Relaxed crystal structures

V3B7 (P6/m), relaxed in r2SCAN:
{"group": "P6/m", "cell": {"a": 7.867, "c": 2.994}, "sites": [["V", "6j", 0.1444, 0.4331, 0], ["B", "6k", 0.2338, 0.0466, 0.5], ["B", "6k", 0.4732, 0.0943, 0.5], ["B", "2d", "1/3", "2/3", 0.5]]}

V3B7 (C2/m), relaxed in r2SCAN:
{"group": "C2/m", "cell": {"a": 10.738, "b": 5.141, "c": 6.643, "beta": 119.39}, "sites": [["V", "4i", 0.142, 0, 0.7153], ["V", "4i", 0.2829, 0, 0.4258], ["V", "4i", 0.4286, 0, 0.144], ["B", "4h", 0, 0.3321, 0.5], ["B", "8j", 0.1392, 0.3318, 0.2085], ["B", "8j", 0.2898, 0.3341, 0.933], ["B", "8j", 0.4317, 0.335, 0.6504]]}

V3B7 (C2/m), relaxed in r2SCAN:
{"group": "C2/m", "cell": {"a": 13.028, "b": 2.971, "c": 10.343, "beta": 126.93}, "sites": [["V", "4i", 0.1415, 0, 0.8591], ["V", "4i", 0.2841, 0, 0.7143], ["V", "4i", 0.426, 0, 0.5689], ["B", "4i", 0.2107, 0, 0.118], ["B", "4i", 0.3585, 0, 0.9752], ["B", "4i", 0.4976, 0, 0.8358], ["B", "4i", 0.6421, 0, 0.6934], ["B", "4i", 0.7865, 0, 0.5493], ["B", "4i", 0.9296, 0, 0.4036], ["B", "4i", 0.0719, 0, 0.2558]]}

VB (I41/amd), relaxed in r2SCAN:
{"group": "I4_1/amd", "origin": 2, "cell": {"a": 2.988, "c": 16.054}, "sites": [["V", "8e", 0, 0.25, 0.1757], ["B", "8e", 0, 0.25, 0.0311]]}

V3B8 (C2/m), relaxed in r2SCAN:
{"group": "C2/m", "cell": {"a": 7.659, "b": 2.956, "c": 7.534, "beta": 91.51}, "sites": [["V", "2a", 0, 0, 0], ["V", "4i", 0.7139, 0, 0.2558], ["B", "4i", 0.4329, 0, 0.2241], ["B", "4i", 0.9943, 0, 0.3407], ["B", "4i", 0.8167, 0, 0.5198], ["B", "4i", 0.2863, 0, 0.0476]]}

V3B8 (C2/m), relaxed in PBEsol:
{"group": "C2/m", "cell": {"a": 7.629, "b": 2.946, "c": 7.494, "beta": 91.07}, "sites": [["V", "2a", 0, 0, 0], ["V", "4i", 0.7135, 0, 0.2557], ["B", "4i", 0.4323, 0, 0.2246], ["B", "4i", 0.9943, 0, 0.3414], ["B", "4i", 0.8166, 0, 0.5197], ["B", "4i", 0.2864, 0, 0.0473]]}
